Relaxed structures: Fm-3m NaCl(100) on Cmcm TlI(111)

9 cells of NaCl(100) on 3 of TlI(111), with [01-3] along [11-2]; the film is strained by +2.9% and −2.8% in the plane and +0.2% along its normal. The learned potential PET-MAD placed the film on the substrate, for up to three pairs of terminations. DFT then relaxed up to 6 Å on each side of the interface, with the rest of the substrate held and the rest of the film rigid, and the same atoms of each slab alone.

The interface (63 Cl, 36 I, 63 Na and 36 Tl atoms), relaxed in r2SCAN+rVV10:
198
Lattice="-5.2786 6.7751 0 -15.1935 -6.7751 0 0 0 50.4" pbc="T T F"
I -13.821 -2.335 6.548
I -6.997 -2.335 6.548
I -5.452 4.44 6.548
Tl -14.216 -5.753 6.587
Tl -12.671 1.022 6.587
Tl -5.847 1.022 6.587
I -15.857 1.631 7.329
I -9.033 1.631 7.329
I -2.209 1.631 7.329
Tl -16.899 -1.714 7.436
Tl -10.075 -1.714 7.436
Tl -8.529 5.061 7.436
Tl -12.729 -2.988 9.711
Tl -11.184 3.787 9.711
Tl -4.359 3.787 9.711
I -19.161 0.483 9.881
I -12.337 0.483 9.881
I -5.513 0.483 9.881
I -15.867 -2.26 10.617
I -9.043 -2.26 10.617
I -7.498 4.515 10.617
Tl -15.504 1.219 10.728
Tl -8.68 1.218 10.728
Tl -1.855 1.218 10.728
Tl -18.013 -0.213 13.125
Tl -11.189 -0.213 13.125
Tl -4.365 -0.213 13.125
I -12.337 -3.514 13.228
I -10.792 3.261 13.228
I -3.968 3.261 13.228
I -14.317 0.501 13.985
I -7.493 0.501 13.985
I -0.669 0.501 13.985
Tl -15.465 -2.801 14.088
Tl -8.641 -2.801 14.088
Tl -7.095 3.974 14.088
Tl -11.189 -4.227 16.454
Tl -9.644 2.548 16.454
Tl -2.82 2.548 16.454
I -17.616 -0.754 16.557
I -10.792 -0.754 16.557
I -3.968 -0.754 16.557
I -14.317 -3.514 17.314
I -12.771 3.262 17.314
I -5.947 3.261 17.314
Tl -13.919 -0.04 17.418
Tl -7.095 -0.04 17.418
Tl -0.271 -0.04 17.418
Tl -9.634 -1.485 19.827
I -10.8 -4.794 19.901
Tl -16.469 -1.491 19.854
I -9.269 1.985 19.948
Tl -8.099 5.318 19.881
I -2.427 1.979 19.998
I -12.801 -0.769 20.622
Tl -13.991 -4.09 20.743
I -19.622 -0.772 20.666
I -5.982 -0.746 20.68
Tl -12.426 2.738 20.72
Tl -5.59 2.736 20.737
Tl -14.94 1.434 23.054
Tl -8.21 1.352 23.074
I -9.269 -1.935 23.247
Tl -1.408 1.378 23.303
I -7.827 4.84 23.299
I -16.067 -1.976 23.357
I -12.746 -4.771 23.78
Tl -12.548 -1.341 23.889
I -11.34 2.006 23.859
I -4.489 2.134 23.891
Tl -5.716 -1.382 24.033
Tl -19.27 -1.298 24
Na -15.523 -2.854 27.029
Cl -17.882 -1.388 27.043
Cl -13.859 -0.611 26.979
Cl -1.92 1.623 26.966
Na -12.176 1.661 27.038
Cl -9.274 -3.692 27.059
Na -3.564 -0.608 27.135
Cl -9.906 0.109 27.099
Cl -6.017 0.778 27.111
Na -16.248 0.889 27.107
Na -8.247 2.403 27.15
Na -4.327 3.034 27.063
Cl -10.528 3.964 27.103
Cl -6.543 4.649 27.112
Na -11.536 -2.164 27.24
Na -7.68 -1.439 27.196
Na -14.844 -6.612 27.267
Cl -13.247 -4.351 27.32
Na -13.873 -0.628 29.846
Na -9.259 -3.671 29.874
Cl -15.547 -2.872 29.88
Cl -11.554 -2.123 29.947
Na -17.849 -1.396 29.876
Cl -7.616 -1.406 29.931
Cl -3.616 -0.619 29.899
Na -9.91 0.133 29.884
Cl -16.186 0.855 29.897
Na -5.957 0.851 29.883
Cl -12.218 1.63 29.867
Na -1.971 1.641 29.862
Cl -8.257 2.383 29.91
Cl -4.287 3.107 29.87
Na -10.564 3.896 29.889
Na -6.593 4.623 29.885
Na -13.223 -4.383 29.973
Cl -20.155 0.113 29.96
Cl -13.217 -4.398 32.686
Cl -9.254 -3.645 32.686
Na -15.527 -2.893 32.686
Na -11.564 -2.14 32.686
Cl -17.837 -1.387 32.686
Na -7.601 -1.387 32.686
Cl -13.874 -0.634 32.686
Na -3.639 -0.634 32.686
Na -20.148 0.119 32.686
Cl -9.912 0.119 32.686
Na -16.185 0.871 32.686
Cl -5.949 0.872 32.686
Na -12.222 1.624 32.686
Cl -1.986 1.624 32.686
Na -8.259 2.377 32.686
Na -4.296 3.13 32.686
Cl -10.57 3.883 32.686
Cl -6.607 4.636 32.686
Na -13.217 -4.398 35.467
Na -9.254 -3.645 35.467
Cl -15.527 -2.893 35.467
Cl -11.564 -2.14 35.467
Na -17.837 -1.387 35.467
Cl -7.601 -1.387 35.467
Na -13.874 -0.634 35.467
Cl -3.639 -0.634 35.467
Cl -20.148 0.119 35.467
Na -9.912 0.119 35.467
Cl -16.185 0.871 35.467
Na -5.949 0.872 35.467
Cl -12.222 1.624 35.467
Na -1.986 1.624 35.467
Cl -8.259 2.377 35.467
Cl -4.296 3.13 35.467
Na -10.57 3.883 35.467
Na -6.607 4.636 35.467
Cl -13.217 -4.398 38.248
Cl -9.254 -3.645 38.248
Na -15.527 -2.893 38.248
Na -11.564 -2.14 38.248
Cl -17.837 -1.387 38.248
Na -7.601 -1.387 38.248
Cl -13.874 -0.634 38.248
Na -3.639 -0.634 38.248
Na -20.148 0.119 38.248
Cl -9.912 0.119 38.248
Na -16.185 0.871 38.248
Cl -5.949 0.872 38.248
Na -12.222 1.624 38.248
Cl -1.986 1.624 38.248
Na -8.259 2.377 38.248
Na -4.296 3.13 38.248
Cl -10.57 3.883 38.248
Cl -6.607 4.636 38.248
Na -13.206 -4.393 41.046
Na -9.243 -3.64 41.046
Cl -15.526 -2.894 41.016
Cl -11.563 -2.141 41.016
Na -17.827 -1.381 41.046
Cl -7.6 -1.388 41.016
Na -13.864 -0.629 41.046
Cl -3.637 -0.635 41.016
Cl -20.146 0.118 41.016
Na -9.901 0.124 41.046
Cl -16.183 0.87 41.016
Na -5.938 0.877 41.046
Cl -12.221 1.623 41.016
Na -1.976 1.63 41.046
Cl -8.258 2.376 41.016
Cl -4.295 3.129 41.016
Na -10.559 3.888 41.046
Na -6.596 4.641 41.046
Na -15.524 -2.894 43.754
Na -11.561 -2.141 43.754
Na -7.599 -1.388 43.754
Na -3.636 -0.635 43.754
Na -20.145 0.118 43.754
Na -16.182 0.87 43.754
Na -12.219 1.623 43.754
Na -8.257 2.376 43.754
Na -4.294 3.129 43.754
Cl -13.215 -4.401 43.861
Cl -9.252 -3.648 43.861
Cl -17.836 -1.39 43.861
Cl -13.873 -0.637 43.861
Cl -9.91 0.116 43.861
Cl -5.947 0.869 43.861
Cl -1.984 1.621 43.861
Cl -10.568 3.88 43.861
Cl -6.605 4.633 43.861

The strained slab of Fm-3m NaCl(100) alone (63 Cl and 63 Na atoms), relaxed in r2SCAN+rVV10:
126
Lattice="-5.2786 6.7751 0 -15.1935 -6.7751 0 0 0 30.24" pbc="T T F"
Cl -13.22 -4.407 6.732
Cl -9.257 -3.653 6.729
Cl -17.84 -1.392 6.733
Cl -13.876 -0.642 6.73
Cl -9.916 0.109 6.743
Cl -5.956 0.865 6.733
Cl -1.988 1.619 6.728
Cl -10.573 3.875 6.728
Cl -6.609 4.631 6.733
Na -15.53 -2.902 6.836
Na -11.567 -2.149 6.838
Na -7.604 -1.394 6.841
Na -3.645 -0.641 6.838
Na -20.151 0.113 6.838
Na -16.186 0.864 6.84
Na -12.226 1.615 6.84
Na -8.26 2.371 6.839
Na -4.298 3.126 6.84
Na -13.223 -4.401 9.533
Na -9.259 -3.649 9.536
Na -17.843 -1.391 9.536
Na -13.878 -0.637 9.534
Na -9.915 0.116 9.53
Na -5.953 0.868 9.537
Na -1.989 1.616 9.533
Na -10.575 3.877 9.533
Na -6.611 4.631 9.536
Cl -15.532 -2.897 9.569
Cl -11.569 -2.143 9.57
Cl -7.604 -1.391 9.571
Cl -3.643 -0.638 9.568
Cl -20.152 0.114 9.57
Cl -16.187 0.868 9.57
Cl -12.226 1.622 9.57
Cl -8.263 2.375 9.57
Cl -4.299 3.125 9.57
Cl -13.221 -4.399 12.337
Cl -9.258 -3.646 12.337
Na -15.531 -2.893 12.337
Na -11.568 -2.14 12.337
Cl -17.841 -1.387 12.337
Na -7.605 -1.387 12.337
Cl -13.879 -0.635 12.337
Na -3.643 -0.635 12.337
Na -20.152 0.118 12.337
Cl -9.916 0.118 12.337
Na -16.189 0.871 12.337
Cl -5.953 0.871 12.337
Na -12.226 1.624 12.337
Cl -1.99 1.624 12.337
Na -8.263 2.377 12.337
Na -4.3 3.129 12.337
Cl -10.574 3.882 12.337
Cl -6.611 4.635 12.337
Na -13.221 -4.399 15.118
Na -9.258 -3.646 15.118
Cl -15.531 -2.893 15.118
Cl -11.568 -2.14 15.118
Na -17.841 -1.387 15.118
Cl -7.605 -1.387 15.118
Na -13.879 -0.635 15.118
Cl -3.643 -0.635 15.118
Cl -20.152 0.118 15.118
Na -9.916 0.118 15.118
Cl -16.189 0.871 15.118
Na -5.953 0.871 15.118
Cl -12.226 1.624 15.118
Na -1.99 1.624 15.118
Cl -8.263 2.377 15.118
Cl -4.3 3.129 15.118
Na -10.574 3.882 15.118
Na -6.611 4.635 15.118
Cl -13.221 -4.399 17.899
Cl -9.258 -3.646 17.899
Na -15.531 -2.893 17.899
Na -11.568 -2.14 17.899
Cl -17.841 -1.387 17.899
Na -7.605 -1.387 17.899
Cl -13.879 -0.635 17.899
Na -3.643 -0.635 17.899
Na -20.152 0.118 17.899
Cl -9.916 0.118 17.899
Na -16.189 0.871 17.899
Cl -5.953 0.871 17.899
Na -12.226 1.624 17.899
Cl -1.99 1.624 17.899
Na -8.263 2.377 17.899
Na -4.3 3.129 17.899
Cl -10.574 3.882 17.899
Cl -6.611 4.635 17.899
Na -13.21 -4.393 20.697
Na -9.248 -3.64 20.697
Cl -15.53 -2.894 20.668
Cl -11.567 -2.141 20.668
Na -17.831 -1.382 20.697
Cl -7.604 -1.389 20.668
Na -13.868 -0.629 20.697
Cl -3.641 -0.636 20.668
Cl -20.15 0.117 20.668
Na -9.905 0.124 20.697
Cl -16.188 0.87 20.668
Na -5.942 0.876 20.697
Cl -12.225 1.622 20.668
Na -1.98 1.629 20.697
Cl -8.262 2.375 20.668
Cl -4.299 3.128 20.668
Na -10.563 3.888 20.697
Na -6.6 4.64 20.697
Na -15.528 -2.894 23.405
Na -11.565 -2.141 23.405
Na -7.603 -1.389 23.405
Na -3.64 -0.636 23.405
Na -20.149 0.117 23.405
Na -16.186 0.87 23.405
Na -12.223 1.622 23.405
Na -8.261 2.375 23.405
Na -4.298 3.128 23.405
Cl -13.219 -4.401 23.512
Cl -9.256 -3.649 23.512
Cl -17.84 -1.39 23.512
Cl -13.877 -0.637 23.512
Cl -9.914 0.115 23.512
Cl -5.951 0.868 23.512
Cl -1.988 1.621 23.512
Cl -10.572 3.879 23.512
Cl -6.609 4.632 23.512
